Relaxed structures from a DFT study of an N vacancy near the interface of Al2O3 on GaN(0001)

They can include metastable forms and reference structures, such as a clean host or a free molecule. Learned potentials proposed many of the starting structures, and made any amorphous part.

A periodic cell (Al52Ga75H4N74O79, charge -2, net moment 1 μB), relaxed in r2SCAN:
284
Lattice="11.4785 0 0 -0.4415 11.47 0 -0.3313 -0.3754 23.6772" pbc="T T T"
N 7.877 5.49 0.029
N 0.804 10.074 0.032
N 8.754 2.45 0.106
N 2.538 3.994 0.053
N 10.965 4.776 0.116
N 6.974 8.548 0.146
N 6.554 0.161 0.228
N 0.339 1.675 0.171
N 4.764 6.262 0.155
N 1.696 7.053 0.239
N 3.918 9.352 0.185
N 10.056 7.824 0.292
N 9.164 10.884 0.278
Ga 5.171 1.472 0.666
Ga 2.165 2.174 0.674
Ga 7.37 3.731 0.68
Ga 4.333 4.457 0.725
Ga 2.556 10.613 0.748
Ga 10.489 3.002 0.78
Ga 1.239 5.232 0.794
Ga 9.592 5.992 0.817
Ga 6.57 6.742 0.777
Ga 3.489 7.56 0.825
Ga 0.356 8.342 0.845
Ga 5.679 9.818 0.837
Ga 10.978 11.326 0.803
Ga 8.312 0.726 0.861
Ga 8.695 9.077 0.893
N 5.199 1.428 2.648
N 2.121 2.161 2.626
N 10.521 2.969 2.724
N 7.419 3.719 2.668
N 4.349 4.479 2.667
N 1.252 5.239 2.721
N 6.549 6.777 2.729
N 2.55 10.597 2.703
N 10.963 11.357 2.738
N 8.3 0.688 2.782
N 9.635 5.999 2.762
N 3.442 7.542 2.754
N 0.368 8.305 2.775
N 8.732 9.081 2.81
N 5.655 9.841 2.767
Ga 3.445 0.914 3.334
Ga 5.662 3.201 3.326
Ga 2.589 3.936 3.293
Ga 6.518 0.174 3.378
Ga 0.366 1.686 3.361
Ga 8.75 2.481 3.393
Ga 10.982 4.742 3.426
Ga 7.859 5.487 3.377
Ga 4.775 6.258 3.359
Ga 1.682 7.003 3.426
Ga 10.069 7.79 3.409
Ga 6.966 8.557 3.42
Ga 3.874 9.331 3.391
Ga 0.805 10.091 3.413
Ga 9.188 10.875 3.412
N 2.645 3.878 5.187
N 6.53 0.164 5.323
N 3.445 0.887 5.286
N 0.351 1.682 5.312
N 8.77 2.47 5.346
N 5.687 3.197 5.278
N 7.865 5.508 5.324
N 4.765 6.276 5.305
N 10.06 7.8 5.35
N 3.864 9.317 5.337
N 11.008 4.754 5.378
N 1.658 6.975 5.367
N 6.967 8.577 5.356
N 0.783 10.079 5.35
N 9.184 10.873 5.353
Ga 5.195 1.433 5.945
Ga 2.127 2.166 5.941
Ga 4.35 4.469 5.899
Ga 11.393 -0.093 5.999
Ga 8.297 0.683 5.983
Ga 10.542 2.987 6.025
Ga 7.426 3.729 5.973
Ga 9.64 6.008 5.995
Ga 6.529 6.783 5.966
Ga 3.404 7.524 5.993
Ga 0.352 8.281 6.009
Ga 8.744 9.084 5.994
Ga 5.626 9.853 5.977
Ga 2.545 10.599 5.982
Ga 1.383 5.112 6.105
N 4.342 4.505 7.842
N 8.278 0.699 7.936
N 5.165 1.449 7.891
N 2.09 2.177 7.9
N 7.398 3.745 7.925
N 9.544 6.057 7.933
N 6.494 6.829 7.907
N 3.31 7.53 7.938
N 8.722 9.118 7.942
N 5.589 9.883 7.923
N 2.511 10.625 7.928
N -0.104 -0.071 7.951
N 10.539 3.056 7.984
N 0.294 8.343 7.951
Ga 2.442 4.1 8.258
Ga 5.61 3.231 8.513
Ga 4.706 6.303 8.481
Ga 6.939 8.626 8.529
Ga 3.806 9.325 8.546
Ga 6.489 0.21 8.569
Ga 3.408 0.937 8.565
Ga 0.328 1.712 8.601
Ga 8.756 2.495 8.557
Ga 7.802 5.542 8.57
Ga 10.022 7.812 8.6
Ga 0.762 10.096 8.61
Ga 9.171 10.903 8.59
Ga 10.988 4.948 8.686
Ga 1.465 6.919 8.663
N 2.519 4.031 10.354
N 4.731 6.35 10.412
N 6.435 0.28 10.531
N 3.363 0.943 10.528
N 8.694 2.464 10.501
N 5.578 3.264 10.456
N 7.756 5.556 10.542
N 6.945 8.689 10.467
N 3.818 9.397 10.489
N 9.177 10.909 10.544
N 0.29 1.653 10.605
N 10.02 7.777 10.567
N 0.757 10.046 10.582
N 10.774 4.758 10.692
N 1.663 7.082 10.685
Ga 4.29 4.583 11.005
Ga 1.156 5.245 10.973
Ga 2.07 2.267 11.072
Ga 7.349 3.738 11.052
Ga 6.454 6.889 11.075
Ga 3.446 7.617 11.107
Ga 8.731 9.133 11.105
Ga 5.585 9.947 11.071
Ga 8.236 0.687 11.189
Ga 5.076 1.546 11.191
Ga 10.429 2.939 11.16
Ga 2.496 10.628 11.194
Ga -0.101 -0.173 11.296
Ga 9.473 6.044 11.312
Ga 0.291 8.27 11.283
H 8.261 0.625 12.726
O 1.131 4.997 12.839
O 6.542 7.411 12.848
O 1.858 2.424 12.937
O 7.295 3.369 12.887
O 4.745 4.808 12.877
O 3.876 7.545 12.911
O 9.031 8.99 12.946
O 5.295 10.036 12.895
O 4.65 2.019 13.014
O 10.414 2.958 13.129
O -0.279 10.703 13.106
O 2.526 10.819 13.084
O 8.974 6.162 13.177
O 0.164 7.848 13.195
Al 5.605 3.375 13.746
Al 0.584 3.519 13.735
Al 8.097 7.697 13.669
Al 5.266 8.421 13.808
Al 8.737 2.922 13.892
Al 4.022 6.084 13.903
Al 0.834 6.365 13.905
Al 4.115 10.926 13.975
Al 10.541 9.194 14.083
Al 3.01 2.353 14.316
Al 1.117 11.097 14.295
O 2.421 6.213 14.748
O 8.667 1.354 14.769
O -0.292 5.296 14.854
Al 9.341 5.77 14.926
O 6.941 8.641 14.872
O 5.574 0.486 14.999
O 4.146 3.645 14.983
O 4.24 9.447 14.995
O 5.057 6.861 15.086
O 9.607 7.663 15.133
O 3.131 0.719 15.157
O 0.464 0.76 15.193
O 6.649 2.997 15.234
O 8.954 4.057 15.18
O 0.703 9.588 15.238
O 9.443 10.279 15.236
O 1.464 3.098 15.262
Al 10.182 0.535 15.359
Al 7.042 1.198 15.589
O 7.518 5.97 15.706
Al 7.96 9.659 15.941
Al 6.477 7.34 16.136
Al 7.449 4.243 16.291
Al 4.523 0.864 16.487
Al 2.451 6.527 16.48
Al 0.706 2.033 16.583
Al -0.126 5.17 16.64
O 7.25 11.106 16.562
Al 4.325 3.978 16.71
Al 4.084 9.191 16.682
O 10.373 1.554 16.787
O 0.754 6.654 16.87
O 2.633 8.229 16.856
Al 0.954 8.985 16.876
O 9.74 5.86 16.982
Al 9.581 7.642 17.038
O 7.944 8.314 17.11
O 6.164 1.464 17.211
O 3.825 2.378 17.275
O 5.906 4.526 17.375
O 3.202 5.229 17.405
O 5.332 8.08 17.366
O 10.735 8.922 17.447
O 0.147 3.65 17.464
O 4.002 10.786 17.472
O 8.511 3.837 17.767
Al 9.535 2.457 18.004
Al 7.143 0.369 18.074
O 1.531 1.409 18.104
O 1.545 9.831 18.453
O 8.51 1.179 18.733
Al 9.064 5.375 18.699
Al 3.312 2.318 18.965
O 9.683 7.238 19.03
Al 5.075 7.685 19.073
Al 10.277 9.322 19.129
Al 1.548 -0.028 19.17
Al 5.894 4.636 19.201
Al 0.334 3.493 19.34
O 5.921 10.802 19.261
O -0.62 11.042 19.294
O 10.572 2.229 19.449
O 2.163 3.681 19.361
O 10.721 4.978 19.418
Al 2.928 5.333 19.368
O 4.648 6.015 19.409
O 3.752 8.824 19.423
O 8.693 10.141 19.369
Al 4.106 10.661 19.369
O 1.669 6.648 19.452
O 3.4 0.598 19.591
Al 1.947 8.455 19.645
Al 9.88 0.522 19.674
O 4.825 3.259 19.671
O 7.539 5.211 19.702
Al -0.201 6.678 19.824
O 6.509 8.096 19.936
Al 7.126 9.687 19.864
O 0.119 8.509 20.084
O 1.59 -0.294 21.12
O 6.754 2.083 21.319
O 0.54 3.63 21.284
O 3.051 5.145 21.293
O 3.989 10.62 21.32
O 9.343 0.64 21.403
O 3.409 2.278 21.535
O 5.813 4.771 21.516
O 2.052 8.645 21.465
Al 5.255 2.928 21.553
O 8.974 3.855 21.567
O 10.785 6.312 21.555
O 7.249 9.762 21.633
Al 3.167 0.45 21.673
Al 7.611 5.131 21.656
O 8.028 6.921 21.722
O 4.838 7.642 21.727
O 10.029 9.261 21.734
Al 2.241 3.641 21.843
Al 0.487 9.587 21.77
Al 8.358 2.135 21.905
Al 10.618 4.511 21.922
Al 6.641 8.071 21.895
Al 4.486 5.896 21.981
Al 3.674 9.001 22.014
Al 9.635 7.523 22.149
Al 8.774 10.483 22.14
H -0.035 1.276 22.828
H 6.264 -0.251 22.885
H 1.363 6.711 22.897
N 3.106 0.492 23.631
N 5.28 2.851 23.62

A periodic cell (Al52Ga75H4N74O79, charge -2, net moment 1 μB), relaxed in r2SCAN:
284
Lattice="11.4785 0 0 -0.4415 11.47 0 -0.3313 -0.3754 23.6772" pbc="T T T"
N 7.877 5.496 0.028
N 0.805 10.09 0.022
N 8.753 2.457 0.104
N 2.539 4.003 0.062
N 10.966 4.784 0.108
N 4.769 6.266 0.147
N 6.977 8.554 0.145
N 6.554 0.173 0.227
N 0.342 1.685 0.172
N 1.7 7.066 0.228
N 3.923 9.369 0.178
N 10.056 7.831 0.277
N 9.166 10.887 0.276
Ga 5.172 1.484 0.676
Ga 2.166 2.188 0.688
Ga 7.369 3.739 0.683
Ga 4.331 4.469 0.735
Ga 2.557 10.626 0.744
Ga 10.488 3.01 0.774
Ga 1.238 5.245 0.788
Ga 9.593 6.001 0.808
Ga 6.573 6.748 0.777
Ga 3.501 7.572 0.807
Ga 0.354 8.357 0.825
Ga 5.685 9.829 0.832
Ga 10.978 11.337 0.8
Ga 8.315 0.732 0.857
Ga 8.7 9.08 0.891
N 2.119 2.187 2.639
N 5.197 1.444 2.656
N 10.516 2.974 2.714
N 7.41 3.73 2.671
N 4.336 4.492 2.677
N 1.248 5.263 2.71
N 9.634 6.008 2.749
N 6.556 6.782 2.729
N 3.465 7.563 2.729
N 0.361 8.331 2.746
N 2.551 10.619 2.697
N 10.963 11.369 2.734
N 8.302 0.691 2.776
N 8.738 9.085 2.808
N 5.667 9.855 2.759
Ga 3.439 0.937 3.345
Ga 5.651 3.22 3.344
Ga 2.572 3.968 3.323
Ga 6.518 0.188 3.377
Ga 0.364 1.696 3.362
Ga 8.741 2.487 3.385
Ga 10.979 4.749 3.412
Ga 7.867 5.495 3.384
Ga 4.78 6.268 3.36
Ga 1.694 7.044 3.374
Ga 10.076 7.792 3.406
Ga 6.971 8.564 3.42
Ga 3.882 9.355 3.374
Ga 0.807 10.104 3.407
Ga 9.19 10.879 3.412
N 2.592 3.941 5.227
N 6.523 0.183 5.317
N 3.428 0.928 5.293
N 0.346 1.682 5.306
N 8.743 2.466 5.329
N 5.655 3.224 5.295
N 10.998 4.742 5.347
N 7.88 5.507 5.332
N 4.779 6.283 5.301
N 1.697 7.066 5.281
N 10.077 7.786 5.349
N 3.884 9.366 5.311
N 0.788 10.096 5.343
N 6.977 8.58 5.355
N 9.185 10.868 5.353
Ga 4.3 4.492 5.947
Ga 3.446 7.568 5.948
Ga -0.081 -0.091 5.999
Ga 8.292 0.678 5.979
Ga 5.184 1.451 5.954
Ga 2.105 2.216 5.967
Ga 10.521 2.97 6
Ga 7.409 3.73 5.979
Ga 9.668 5.984 6.011
Ga 6.545 6.779 5.968
Ga 0.373 8.291 5.989
Ga 8.762 9.069 5.994
Ga 5.643 9.869 5.972
Ga 2.55 10.627 5.978
Ga 1.349 5.257 6.093
N 8.26 0.634 7.928
N 5.152 1.456 7.899
N 2.049 2.22 7.912
N 10.43 2.87 7.935
N 7.365 3.726 7.929
N 4.22 4.519 7.878
N 6.559 6.791 7.908
N 3.482 7.627 7.88
N 0.374 8.259 7.94
N 8.776 9.048 7.94
N 5.64 9.889 7.915
N 2.525 10.643 7.924
N -0.528 11.335 7.948
N 9.688 5.936 7.962
Ga 2.165 4.2 8.449
Ga 5.543 3.26 8.517
Ga 4.745 6.286 8.475
Ga 1.73 6.922 8.513
Ga 6.973 8.602 8.52
Ga 3.863 9.381 8.542
Ga 6.478 0.209 8.575
Ga 3.38 0.977 8.564
Ga 0.314 1.66 8.603
Ga 8.685 2.424 8.557
Ga 7.877 5.503 8.572
Ga 10.096 7.726 8.6
Ga 0.79 10.045 8.602
Ga 9.181 10.855 8.579
Ga 11.056 4.615 8.701
N 4.747 6.334 10.407
N 6.43 0.263 10.537
N 3.36 0.93 10.53
N 8.689 2.428 10.505
N 5.588 3.254 10.46
N 2.564 3.993 10.496
N 7.768 5.535 10.539
N 6.959 8.673 10.456
N 3.829 9.38 10.486
N 9.182 10.88 10.53
N 0.294 1.623 10.613
N 1.67 7.037 10.607
N 10.038 7.742 10.56
N 0.771 10.015 10.57
N 10.759 4.722 10.729
Ga 7.356 3.716 11.05
Ga 4.31 4.572 11.045
Ga 1.155 5.205 10.968
Ga 2.072 2.241 11.122
Ga 6.465 6.872 11.062
Ga 3.446 7.587 11.089
Ga 8.751 9.101 11.084
Ga 5.596 9.926 11.073
Ga 8.237 0.652 11.192
Ga 5.072 1.542 11.191
Ga 10.425 2.9 11.181
Ga 0.319 8.226 11.248
Ga 2.507 10.612 11.183
Ga 9.479 6.013 11.319
Ga -0.536 11.267 11.279
H 8.271 0.565 12.728
O 6.533 7.412 12.832
O 7.3 3.351 12.889
O 4.785 4.819 12.906
O 1.13 4.984 12.854
O 3.851 7.522 12.904
O 9.038 8.97 12.93
O 5.293 10.012 12.896
O 4.647 2.024 13.015
O 1.825 2.375 12.989
O 10.406 2.931 13.145
O -0.277 10.69 13.089
O 2.532 10.826 13.076
O 8.953 6.155 13.181
O 0.183 7.838 13.182
Al 8.084 7.693 13.653
Al 5.607 3.372 13.751
Al 0.568 3.511 13.754
Al 5.251 8.396 13.802
Al 8.732 2.912 13.9
Al 4.006 6.074 13.918
Al 0.828 6.351 13.909
Al 4.117 10.902 13.969
Al 10.546 9.18 14.06
Al 2.996 2.355 14.346
Al 1.113 11.12 14.267
O 8.656 1.342 14.769
O -0.314 5.285 14.848
O 2.405 6.214 14.775
Al 9.324 5.766 14.923
O 6.945 8.63 14.867
O 5.562 0.47 14.995
O 4.133 3.648 14.991
O 4.22 9.426 14.992
O 5.057 6.867 15.076
O 9.631 7.652 15.132
O 3.111 0.724 15.175
O 0.444 0.77 15.163
O 6.642 2.988 15.241
O 8.958 4.043 15.192
O 0.719 9.625 15.233
O 9.443 10.257 15.219
Al 10.166 0.512 15.346
O 1.435 3.114 15.306
Al 7.032 1.183 15.588
O 7.508 5.954 15.697
Al 7.963 9.645 15.938
Al 6.479 7.331 16.129
Al 7.454 4.229 16.302
Al 4.514 0.849 16.486
Al 2.404 6.495 16.515
Al 0.681 1.991 16.583
Al -0.173 5.09 16.629
O 7.254 11.094 16.56
Al 4.335 3.974 16.716
Al 4.058 9.162 16.678
O 10.363 1.459 16.814
O 2.579 8.218 16.87
Al 0.973 9.112 16.888
O 9.716 5.847 16.984
O 0.744 6.498 16.971
Al 9.609 7.633 17.027
O 7.961 8.298 17.104
O 6.156 1.443 17.208
O 3.829 2.372 17.275
O 5.915 4.52 17.384
O 3.233 5.228 17.424
O 5.321 8.065 17.361
O 10.769 8.916 17.446
O 0.018 3.568 17.48
O 3.986 10.765 17.463
O 8.514 3.819 17.777
Al 9.586 2.463 17.999
Al 7.159 0.372 18.073
O 1.525 1.399 18.1
O 1.564 9.869 18.472
O 8.515 1.193 18.737
Al 9.064 5.366 18.696
Al 3.312 2.325 18.959
O 9.702 7.246 19.025
Al 5.078 7.684 19.072
Al 10.272 9.305 19.131
Al 1.539 -0.009 19.197
Al 5.897 4.638 19.206
O 2.147 3.681 19.339
O 5.918 10.806 19.253
O -0.622 11.027 19.312
Al 0.324 3.48 19.36
O 10.718 4.969 19.432
Al 2.936 5.326 19.369
O 4.657 6.018 19.43
O 3.756 8.826 19.422
O 8.687 10.136 19.356
Al 4.102 10.667 19.357
O 10.58 2.206 19.484
O 1.693 6.651 19.481
O 3.403 0.612 19.595
Al 1.954 8.457 19.646
Al 9.872 0.512 19.671
O 4.816 3.269 19.673
O 7.542 5.215 19.703
Al -0.181 6.673 19.805
O 6.511 8.099 19.934
Al 7.121 9.692 19.861
O 0.132 8.511 20.078
O 1.59 -0.271 21.13
O 6.747 2.086 21.325
O 0.547 3.63 21.293
O 3.058 5.133 21.295
O 3.993 10.631 21.317
O 9.332 0.635 21.404
O 3.411 2.287 21.544
O 5.819 4.771 21.518
O 10.793 6.318 21.546
O 2.056 8.666 21.465
Al 5.252 2.936 21.558
O 8.974 3.857 21.568
O 7.248 9.764 21.631
Al 3.174 0.462 21.677
Al 7.614 5.133 21.655
O 8.03 6.923 21.718
O 4.84 7.649 21.729
O 10.03 9.265 21.722
Al 0.489 9.599 21.762
Al 8.356 2.136 21.899
Al 2.244 3.643 21.86
Al 10.619 4.519 21.911
Al 6.643 8.073 21.892
Al 4.491 5.899 21.97
Al 3.68 9.014 22.009
Al 9.639 7.526 22.133
Al 8.772 10.482 22.138
H -0.021 1.286 22.829
H 6.259 -0.231 22.884
H 1.366 6.721 22.886
N 3.107 0.508 23.638
N 5.278 2.861 23.63

A periodic cell (Al52Ga75H4N74O79, charge -1), relaxed in r2SCAN:
284
Lattice="11.4785 0 0 -0.4415 11.47 0 -0.3313 -0.3754 23.6772" pbc="T T T"
N 7.875 5.489 0.039
N 0.803 10.074 0.04
N 8.754 2.45 0.113
N 2.538 3.993 0.056
N 10.964 4.775 0.12
N 6.553 0.159 0.235
N 0.337 1.675 0.178
N 4.762 6.261 0.162
N 1.694 7.052 0.245
N 6.972 8.548 0.152
N 3.916 9.351 0.188
N 10.054 7.823 0.299
N 9.163 10.884 0.283
Ga 5.171 1.471 0.667
Ga 2.165 2.174 0.674
Ga 7.369 3.73 0.681
Ga 4.332 4.457 0.726
Ga 2.556 10.611 0.748
Ga 10.488 3.003 0.782
Ga 1.238 5.23 0.792
Ga 9.591 5.991 0.818
Ga 6.568 6.741 0.778
Ga 3.488 7.559 0.826
Ga 0.354 8.341 0.846
Ga 5.676 9.816 0.838
Ga 10.976 11.326 0.803
Ga 8.311 0.726 0.863
Ga 8.693 9.078 0.893
N 2.121 2.16 2.63
N 5.2 1.426 2.653
N 10.521 2.971 2.73
N 7.421 3.718 2.674
N 4.348 4.478 2.672
N 1.252 5.238 2.724
N 6.546 6.777 2.733
N 2.55 10.595 2.707
N 10.962 11.359 2.742
N 8.3 0.689 2.787
N 9.635 5.998 2.766
N 3.439 7.541 2.758
N 0.368 8.305 2.779
N 8.73 9.082 2.812
N 5.652 9.841 2.771
Ga 3.445 0.913 3.331
Ga 5.663 3.2 3.324
Ga 2.589 3.935 3.292
Ga 6.519 0.172 3.378
Ga 0.366 1.687 3.361
Ga 8.751 2.481 3.394
Ga 10.984 4.744 3.426
Ga 7.858 5.488 3.375
Ga 4.773 6.258 3.358
Ga 1.679 7.002 3.425
Ga 10.066 7.792 3.406
Ga 6.964 8.557 3.418
Ga 3.872 9.328 3.391
Ga 0.803 10.092 3.411
Ga 9.187 10.875 3.411
N 2.643 3.878 5.191
N 6.531 0.162 5.325
N 3.447 0.885 5.284
N 0.351 1.685 5.314
N 5.689 3.195 5.277
N 7.863 5.51 5.322
N 4.761 6.276 5.306
N 10.055 7.804 5.347
N 3.86 9.312 5.342
N 0.781 10.082 5.349
N 8.775 2.473 5.35
N 11.01 4.76 5.382
N 1.651 6.973 5.37
N 6.964 8.578 5.355
N 9.183 10.876 5.353
Ga 5.196 1.431 5.942
Ga 2.13 2.16 5.936
Ga 4.354 4.466 5.893
Ga 11.392 -0.091 5.997
Ga 8.297 0.686 5.98
Ga 10.547 2.994 6.024
Ga 7.427 3.731 5.97
Ga 9.635 6.015 5.989
Ga 6.527 6.784 5.962
Ga 3.397 7.519 5.992
Ga 0.345 8.285 6.003
Ga 8.739 9.088 5.989
Ga 5.623 9.852 5.975
Ga 2.543 10.597 5.98
Ga 1.385 5.112 6.098
N 4.353 4.498 7.836
N -0.107 -0.06 7.949
N 8.283 0.71 7.934
N 5.167 1.447 7.887
N 2.096 2.165 7.895
N 7.405 3.747 7.92
N 9.527 6.072 7.926
N 6.483 6.831 7.904
N 3.278 7.505 7.942
N 0.278 8.36 7.944
N 8.711 9.128 7.936
N 5.578 9.878 7.921
N 2.508 10.619 7.924
N 10.562 3.089 7.988
Ga 2.477 4.065 8.256
Ga 5.621 3.225 8.511
Ga 4.7 6.297 8.481
Ga 6.933 8.627 8.528
Ga 3.792 9.314 8.547
Ga 6.491 0.209 8.566
Ga 3.415 0.927 8.566
Ga 0.333 1.718 8.605
Ga 8.767 2.51 8.557
Ga 7.793 5.546 8.568
Ga 10.007 7.827 8.596
Ga 0.756 10.106 8.611
Ga 9.169 10.909 8.591
Ga 10.97 4.993 8.691
Ga 1.418 6.936 8.67
N 2.521 4.03 10.342
N 5.583 3.262 10.449
N 4.733 6.347 10.408
N 6.44 0.277 10.523
N 3.366 0.941 10.524
N 8.701 2.468 10.495
N 7.76 5.557 10.537
N 6.944 8.689 10.463
N 3.817 9.393 10.484
N 9.178 10.91 10.542
N 0.295 1.654 10.602
N 10.019 7.78 10.559
N 0.757 10.045 10.578
N 10.786 4.763 10.676
N 1.661 7.078 10.668
Ga 4.296 4.579 11.006
Ga 1.166 5.243 10.984
Ga 2.076 2.264 11.078
Ga 7.352 3.739 11.05
Ga 6.455 6.889 11.077
Ga 3.447 7.613 11.103
Ga 8.729 9.135 11.108
Ga 5.585 9.946 11.07
Ga 8.238 0.691 11.187
Ga 5.082 1.543 11.188
Ga 10.436 2.942 11.159
Ga 2.497 10.626 11.195
Ga -0.101 -0.173 11.3
Ga 9.476 6.048 11.31
Ga 0.289 8.27 11.282
H 8.264 0.634 12.723
O 1.134 5.005 12.838
O 6.547 7.41 12.846
O 1.859 2.436 12.935
O 7.299 3.368 12.879
O 4.746 4.801 12.871
O 3.877 7.541 12.904
O 9.035 8.986 12.943
O 5.291 10.037 12.889
O 4.661 2.009 13.001
O 10.414 2.97 13.116
O -0.277 10.705 13.103
O 2.524 10.815 13.079
O 8.985 6.158 13.168
O 0.171 7.847 13.183
Al 5.606 3.365 13.744
Al 0.58 3.532 13.743
Al 8.102 7.693 13.673
Al 5.268 8.423 13.808
Al 8.736 2.92 13.892
Al 4.028 6.082 13.899
Al 0.84 6.371 13.911
Al 4.113 10.931 13.976
Al 10.543 9.194 14.087
Al 2.998 2.353 14.326
Al 1.119 11.092 14.301
O 2.428 6.209 14.744
O 8.673 1.351 14.765
O -0.282 5.286 14.851
Al 9.348 5.766 14.925
O 6.943 8.643 14.868
O 5.577 0.487 14.998
O 4.148 3.636 14.978
O 4.242 9.449 14.992
O 3.134 0.711 15.148
O 5.061 6.863 15.081
O 9.611 7.659 15.126
O 0.468 0.755 15.202
O 6.657 2.995 15.225
O 8.959 4.055 15.177
O 0.7 9.576 15.233
O 9.443 10.278 15.235
O 1.464 3.094 15.262
Al 10.185 0.534 15.367
Al 7.047 1.196 15.589
O 7.523 5.971 15.697
Al 7.959 9.661 15.94
Al 6.481 7.341 16.134
Al 7.452 4.244 16.285
Al 4.53 0.864 16.487
Al 2.462 6.531 16.476
Al 0.707 2.036 16.591
Al -0.116 5.179 16.642
O 7.254 11.108 16.564
Al 4.324 3.977 16.707
Al 4.089 9.195 16.68
O 10.374 1.564 16.789
O 0.756 6.677 16.846
O 2.643 8.231 16.855
Al 0.951 8.96 16.872
O 9.747 5.859 16.977
Al 9.579 7.64 17.039
O 7.944 8.312 17.106
O 6.168 1.467 17.209
O 3.824 2.376 17.27
O 5.905 4.527 17.367
O 3.198 5.225 17.403
O 5.334 8.079 17.365
O 10.73 8.92 17.445
O 0.165 3.662 17.467
O 4.004 10.787 17.474
O 8.51 3.84 17.765
Al 9.526 2.456 18.008
Al 7.141 0.37 18.076
O 1.536 1.413 18.11
O 1.541 9.822 18.452
O 8.508 1.177 18.739
Al 9.063 5.374 18.7
Al 3.305 2.314 18.958
O 9.679 7.23 19.028
Al 5.075 7.684 19.072
Al 10.281 9.329 19.124
Al 1.55 -0.032 19.168
Al 5.892 4.633 19.192
Al 0.334 3.494 19.342
O 5.921 10.802 19.264
O -0.618 11.047 19.293
O 10.57 2.232 19.449
O 2.165 3.679 19.373
O 10.718 4.975 19.427
Al 2.926 5.333 19.37
O 4.647 6.013 19.408
O 1.662 6.646 19.447
O 3.751 8.822 19.43
O 8.696 10.14 19.381
Al 4.107 10.659 19.372
O 3.399 0.595 19.596
Al 1.944 8.453 19.646
Al 9.881 0.524 19.678
O 4.825 3.257 19.67
O 7.535 5.206 19.704
Al -0.208 6.678 19.829
O 6.507 8.096 19.941
Al 7.127 9.687 19.868
O 0.112 8.509 20.088
O 1.588 -0.296 21.126
O 6.751 2.078 21.331
O 0.538 3.625 21.29
O 3.048 5.149 21.298
O 3.989 10.619 21.327
O 9.346 0.642 21.41
O 3.413 2.277 21.545
Al 5.253 2.927 21.549
O 5.81 4.768 21.528
O 2.047 8.64 21.47
O 8.97 3.854 21.575
O 10.783 6.312 21.562
O 7.248 9.761 21.64
Al 3.167 0.449 21.673
Al 7.607 5.128 21.653
O 8.025 6.918 21.729
O 4.838 7.64 21.735
O 10.031 9.26 21.749
Al 2.241 3.64 21.84
Al 0.485 9.585 21.772
Al 8.357 2.134 21.909
Al 10.616 4.51 21.92
Al 6.639 8.07 21.895
Al 4.485 5.895 21.984
Al 3.671 8.998 22.013
Al 8.774 10.482 22.141
Al 9.632 7.523 22.153
H -0.038 1.278 22.835
H 6.265 -0.253 22.892
H 1.362 6.712 22.902
N 3.105 0.492 23.638
N 5.28 2.849 23.632
